Relaxed crystal structures

Ni4Ir3 (I4/mmm), relaxed in r2SCAN:
{"group": "I4/mmm", "cell": {"a": 2.654, "c": 24.546}, "sites": [["Ni", "4e", 0, 0, 0.1386], ["Ni", "4e", 0, 0, 0.4281], ["Ir", "2a", 0, 0, 0], ["Ir", "4e", 0, 0, 0.2887]]}

Fe4Ni15Si (P4/mmm), relaxed in r2SCAN:
{"group": "P4/mmm", "cell": {"a": 3.509, "c": 17.495}, "sites": [["Fe", "2g", 0, 0, 0.1986], ["Fe", "2g", 0, 0, 0.3993], ["Ni", "1c", 0.5, 0.5, 0], ["Ni", "2e", 0, 0.5, 0.5], ["Ni", "2h", 0.5, 0.5, 0.1981], ["Ni", "2h", 0.5, 0.5, 0.3994], ["Ni", "4i", 0, 0.5, 0.0978], ["Ni", "4i", 0, 0.5, 0.2988], ["Si", "1a", 0, 0, 0]]}
